Relaxed structures: Ba2Ca2As2O

In Ba2Ca2As2O, every Ca atom was replaced by Mg or Sr. Each began in the structure of Ba2Ca2As2O, and the atoms and the lattice relaxed within its symmetry.

Ba2Ca2As2O (I4/mmm), relaxed in PBEsol (Quantum ESPRESSO):
{"group": "I4/mmm", "cell": {"a": 4.664, "c": 16.839}, "sites": [["As", "4e", 0, 0, 0.375], ["Ba", "4e", 0, 0, 0.169], ["Ca", "4c", 0, 0.5, 0], ["O", "2a", 0, 0, 0]]}

Ba2Mg2As2O (I4/mmm), relaxed in PBEsol (Quantum ESPRESSO):
{"group": "I4/mmm", "cell": {"a": 4.407, "c": 16.719}, "sites": [["As", "4e", 0, 0, 0.3868], ["Ba", "4e", 0, 0, 0.1626], ["Mg", "4c", 0, 0.5, 0], ["O", "2a", 0, 0, 0]]}

Ba2Sr2As2O (I4/mmm), relaxed in r2SCAN (VASP):
{"group": "I4/mmm", "cell": {"a": 4.934, "c": 17.121}, "sites": [["As", "4e", 0, 0, 0.369], ["Ba", "4e", 0, 0, 0.1717], ["O", "2a", 0, 0, 0], ["Sr", "4c", 0, 0.5, 0]]}

Ba2Sr2As2O (I4/mmm), held on the lattice of Ba2Ca2As2O, relaxed in PBEsol (Quantum ESPRESSO):
{"group": "I4/mmm", "cell": {"a": 4.664, "c": 16.839}, "sites": [["As", "4e", 0, 0, 0.3684], ["Ba", "4e", 0, 0, 0.1738], ["O", "2a", 0, 0, 0], ["Sr", "4c", 0, 0.5, 0]]}

Ba2Sr2As2O (I4/mmm), held on the lattice of Ba2Ca2As2O, relaxed in r2SCAN (VASP):
{"group": "I4/mmm", "cell": {"a": 4.719, "c": 16.991}, "sites": [["As", "4e", 0, 0, 0.3683], ["Ba", "4e", 0, 0, 0.1735], ["O", "2a", 0, 0, 0], ["Sr", "4c", 0, 0.5, 0]]}
